Relaxed structures from a DFT study of CH3CHCH2 adsorbed on Ni-terminated δ-Ni2Si(100) (axes b < a < c)

They can include metastable forms and reference structures, such as a clean host or a free molecule. Learned potentials proposed many of the starting structures, and made any amorphous part.

A slab (C3H6Ni48Si24), relaxed in rev-vdW-DF2 with the first 32 atoms held:
81
Lattice="10.2355 0 0 -0.551 10.2207 0 0 0 22.5" pbc="T T F"
Ni 0.311 1.679 6
Ni 7.85 4.234 6
Ni 5.154 6.789 6
Ni 2.457 9.344 6
Ni 4.737 0.949 6.646
Ni 2.041 3.504 6.646
Ni 9.58 6.059 6.646
Ni 6.883 8.614 6.646
Si 9.008 0.055 6.872
Si 6.311 2.61 6.872
Si 3.615 5.165 6.872
Si 0.918 7.72 6.872
Si 2.542 1.332 7.232
Si -0.155 3.887 7.232
Si 7.384 6.443 7.232
Si 4.687 8.998 7.232
Ni 8.507 2.226 7.459
Ni 5.81 4.782 7.459
Ni 3.114 7.337 7.459
Ni 0.417 9.892 7.459
Ni 6.777 0.401 8.104
Ni 4.081 2.956 8.104
Ni 1.384 5.511 8.104
Ni 8.923 8.067 8.104
Ni 0.762 2.154 8.508
Ni 8.3 4.709 8.508
Ni 5.604 7.264 8.508
Ni 2.907 9.819 8.508
Ni 9.268 0.329 9.154
Ni 6.571 2.884 9.154
Ni 3.874 5.439 9.154
Ni 1.178 7.994 9.154
Si 4.992 1.227 9.348
Si 2.303 3.775 9.344
Si 9.845 6.329 9.34
Si 7.138 8.887 9.293
Si 8.73 2.471 9.783
Si 6.036 5.018 9.793
Si 3.336 7.576 9.789
Si 0.64 10.122 9.789
Ni 2.774 1.577 9.93
Ni 0.082 4.133 9.925
Ni 7.619 6.688 9.9
Ni 4.918 9.247 9.911
Ni 7.175 0.855 10.545
Ni 4.503 3.398 10.541
Ni 1.808 5.944 10.533
Ni 9.341 8.475 10.597
Ni 0.349 1.723 11.037
Ni 7.897 4.283 11.044
Ni 2.503 9.392 11.04
Ni 5.176 6.823 11.059
Ni 6.862 8.588 11.504
Ni 4.725 0.927 11.585
Ni 2.027 3.482 11.573
Ni 9.548 6.045 11.572
Si 8.96 0.002 12.079
Ni 8.477 2.209 12.212
Ni 5.796 4.748 12.225
Si 7.364 6.449 12.214
Ni 3.064 7.317 12.224
Si 4.674 8.972 12.232
Ni 0.411 9.873 12.215
Si 2.534 1.323 12.263
Si 6.239 2.527 12.32
Si -0.167 3.874 12.254
Si 3.559 5.103 12.273
Si 0.82 7.646 12.266
Ni 6.769 0.334 12.9
Ni 4.042 2.927 12.908
Ni 1.352 5.47 12.883
Ni 8.828 8.094 13.028
H 6.469 9.789 14.726
C 9.384 8.023 15.013
C 8.011 8.257 14.97
H 7.335 7.402 15.067
H 8.666 0.199 15.158
H 9.77 7.014 15.169
H -0.163 8.841 15.24
C 7.409 9.592 15.309
H 7.081 9.603 16.364

A slab (C3H6Ni48Si24), relaxed in rev-vdW-DF2 with the first 32 atoms held:
81
Lattice="10.2355 0 0 -0.551 10.2207 0 0 0 22.5" pbc="T T F"
Ni 0.311 1.679 6
Ni 7.85 4.234 6
Ni 5.154 6.789 6
Ni 2.457 9.344 6
Ni 4.737 0.949 6.646
Ni 2.041 3.504 6.646
Ni 9.58 6.059 6.646
Ni 6.883 8.614 6.646
Si 9.008 0.055 6.872
Si 6.311 2.61 6.872
Si 3.615 5.165 6.872
Si 0.918 7.72 6.872
Si 2.542 1.332 7.232
Si -0.155 3.887 7.232
Si 7.384 6.443 7.232
Si 4.687 8.998 7.232
Ni 8.507 2.226 7.459
Ni 5.81 4.782 7.459
Ni 3.114 7.337 7.459
Ni 0.417 9.892 7.459
Ni 6.777 0.401 8.104
Ni 4.081 2.956 8.104
Ni 1.384 5.511 8.104
Ni 8.923 8.067 8.104
Ni 0.762 2.154 8.508
Ni 8.3 4.709 8.508
Ni 5.604 7.264 8.508
Ni 2.907 9.819 8.508
Ni 9.268 0.329 9.154
Ni 6.571 2.884 9.154
Ni 3.874 5.439 9.154
Ni 1.178 7.994 9.154
Si 4.994 1.225 9.344
Si 2.303 3.775 9.344
Si 9.843 6.329 9.319
Si 7.138 8.892 9.325
Si 8.733 2.466 9.787
Si 6.035 5.018 9.792
Si 3.341 7.575 9.788
Si 0.636 10.122 9.797
Ni 2.773 1.576 9.927
Ni 0.082 4.131 9.918
Ni 7.618 6.69 9.898
Ni 4.918 9.247 9.923
Ni 7.186 0.851 10.531
Ni 4.5 3.399 10.541
Ni 1.81 5.944 10.533
Ni 9.323 8.49 10.595
Ni 0.348 1.717 11.043
Ni 2.494 9.381 11.043
Ni 7.889 4.27 11.053
Ni 5.188 6.828 11.051
Ni 9.554 6.041 11.539
Ni 6.864 8.584 11.548
Ni 4.713 0.927 11.574
Ni 2.022 3.479 11.574
Ni 8.479 2.191 12.222
Si -0.176 3.87 12.241
Ni 5.788 4.758 12.225
Si 7.38 6.435 12.212
Ni 3.081 7.305 12.222
Si 0.842 7.646 12.216
Ni 0.395 9.866 12.226
Si 8.389 10.193 12.2
Si 2.525 1.314 12.258
Si 6.241 2.54 12.288
Si 3.549 5.09 12.292
Si 4.672 8.975 12.25
Ni 6.744 0.354 12.876
Ni 4.042 2.914 12.905
Ni 1.339 5.474 12.88
Ni 8.904 8.029 13.032
H 8.342 5.243 14.891
C 8.394 7.42 14.989
C 9.216 8.548 15.005
H 7.312 7.579 15.064
H 8.794 9.545 15.141
H -0.277 5.934 15.177
H 0.041 8.446 15.249
C 8.884 6.056 15.394
H 8.741 5.928 16.482

A slab (C3H6Ni48Si24), relaxed in rev-vdW-DF2 with the first 32 atoms held:
81
Lattice="10.2355 0 0 -0.551 10.2207 0 0 0 22.5" pbc="T T F"
Ni 0.311 1.679 6
Ni 7.85 4.234 6
Ni 5.154 6.789 6
Ni 2.457 9.344 6
Ni 4.737 0.949 6.646
Ni 2.041 3.504 6.646
Ni 9.58 6.059 6.646
Ni 6.883 8.614 6.646
Si 9.008 0.055 6.872
Si 6.311 2.61 6.872
Si 3.615 5.165 6.872
Si 0.918 7.72 6.872
Si 2.542 1.332 7.232
Si -0.155 3.887 7.232
Si 7.384 6.443 7.232
Si 4.687 8.998 7.232
Ni 8.507 2.226 7.459
Ni 5.81 4.782 7.459
Ni 3.114 7.337 7.459
Ni 0.417 9.892 7.459
Ni 6.777 0.401 8.104
Ni 4.081 2.956 8.104
Ni 1.384 5.511 8.104
Ni 8.923 8.067 8.104
Ni 0.762 2.154 8.508
Ni 8.3 4.709 8.508
Ni 5.604 7.264 8.508
Ni 2.907 9.819 8.508
Ni 9.268 0.329 9.154
Ni 6.571 2.884 9.154
Ni 3.874 5.439 9.154
Ni 1.178 7.994 9.154
Si 4.992 1.228 9.345
Si 2.302 3.775 9.346
Si 9.844 6.328 9.331
Si 7.14 8.888 9.304
Si 8.731 2.467 9.785
Si 6.036 5.018 9.793
Si 3.339 7.575 9.789
Si 0.638 10.123 9.788
Ni 2.773 1.577 9.93
Ni 0.081 4.133 9.928
Ni 7.619 6.687 9.902
Ni 4.918 9.249 9.907
Ni 7.178 0.851 10.546
Ni 4.5 3.4 10.541
Ni 1.81 5.945 10.531
Ni 9.334 8.482 10.597
Ni 0.351 1.722 11.04
Ni 7.894 4.275 11.05
Ni 2.502 9.387 11.037
Ni 5.183 6.825 11.053
Ni 6.857 8.582 11.517
Ni 4.721 0.93 11.579
Ni 2.023 3.483 11.577
Ni 9.553 6.047 11.56
Si 8.401 10.203 12.121
Ni 8.482 2.197 12.216
Ni 5.791 4.751 12.225
Si 7.372 6.437 12.218
Ni 3.075 7.31 12.224
Si 0.836 7.652 12.23
Si 4.669 8.976 12.226
Ni 0.407 9.875 12.212
Si 2.534 1.322 12.263
Si 6.245 2.534 12.307
Si -0.173 3.874 12.254
Si 3.553 5.095 12.286
Ni 6.758 0.343 12.898
Ni 4.046 2.921 12.908
Ni 1.346 5.476 12.882
Ni 8.863 8.044 13.027
H 6.914 10.218 14.738
C 8.924 7.458 15.005
C 8.568 8.805 14.974
H 6.42 8.505 15.058
H 9.359 9.552 15.099
H 8.17 6.694 15.208
H -0.275 7.161 15.181
C 7.173 9.271 15.285
H 7.09 9.539 16.353

A slab (C3H6Ni48Si24), relaxed in rev-vdW-DF2 with the first 32 atoms held:
81
Lattice="10.2355 0 0 -0.551 10.2207 0 0 0 22.5" pbc="T T F"
Ni 0.311 1.679 6
Ni 7.85 4.234 6
Ni 5.154 6.789 6
Ni 2.457 9.344 6
Ni 4.737 0.949 6.646
Ni 2.041 3.504 6.646
Ni 9.58 6.059 6.646
Ni 6.883 8.614 6.646
Si 9.008 0.055 6.872
Si 6.311 2.61 6.872
Si 3.615 5.165 6.872
Si 0.918 7.72 6.872
Si 2.542 1.332 7.232
Si -0.155 3.887 7.232
Si 7.384 6.443 7.232
Si 4.687 8.998 7.232
Ni 8.507 2.226 7.459
Ni 5.81 4.782 7.459
Ni 3.114 7.337 7.459
Ni 0.417 9.892 7.459
Ni 6.777 0.401 8.104
Ni 4.081 2.956 8.104
Ni 1.384 5.511 8.104
Ni 8.923 8.067 8.104
Ni 0.762 2.154 8.508
Ni 8.3 4.709 8.508
Ni 5.604 7.264 8.508
Ni 2.907 9.819 8.508
Ni 9.268 0.329 9.154
Ni 6.571 2.884 9.154
Ni 3.874 5.439 9.154
Ni 1.178 7.994 9.154
Si 4.994 1.226 9.344
Si 2.303 3.775 9.344
Si 9.844 6.329 9.325
Si 7.139 8.892 9.319
Si 8.732 2.467 9.788
Si 6.034 5.019 9.792
Si 3.341 7.575 9.787
Si 0.635 10.123 9.797
Ni 2.773 1.576 9.927
Ni 0.082 4.131 9.923
Ni 7.618 6.689 9.899
Ni 4.918 9.248 9.918
Ni 7.186 0.851 10.533
Ni 4.501 3.399 10.541
Ni 1.812 5.944 10.531
Ni 9.325 8.489 10.594
Ni 0.346 1.718 11.043
Ni 2.494 9.383 11.043
Ni 7.887 4.271 11.051
Ni 5.188 6.83 11.053
Ni 9.55 6.039 11.548
Ni 6.866 8.588 11.539
Ni 4.714 0.929 11.574
Ni 2.02 3.479 11.575
Ni 8.477 2.193 12.222
Ni 5.788 4.759 12.225
Si 7.377 6.44 12.215
Ni 3.08 7.307 12.222
Si 0.841 7.648 12.197
Si 4.672 8.976 12.241
Ni 0.393 9.869 12.226
Si 8.387 10.196 12.213
Si 2.525 1.315 12.258
Si 6.24 2.541 12.291
Si -0.177 3.871 12.251
Si 3.549 5.091 12.287
Ni 6.743 0.354 12.88
Ni 4.041 2.916 12.905
Ni 1.339 5.476 12.876
Ni 8.889 8.048 13.032
H 6.133 7.402 14.901
C 8.308 7.532 14.992
C 9.405 8.394 15
H 8.506 6.457 15.076
H 0.182 8.009 15.135
H 6.768 9.044 15.175
H 9.266 9.452 15.238
C 6.928 7.976 15.399
H 6.808 7.836 16.488
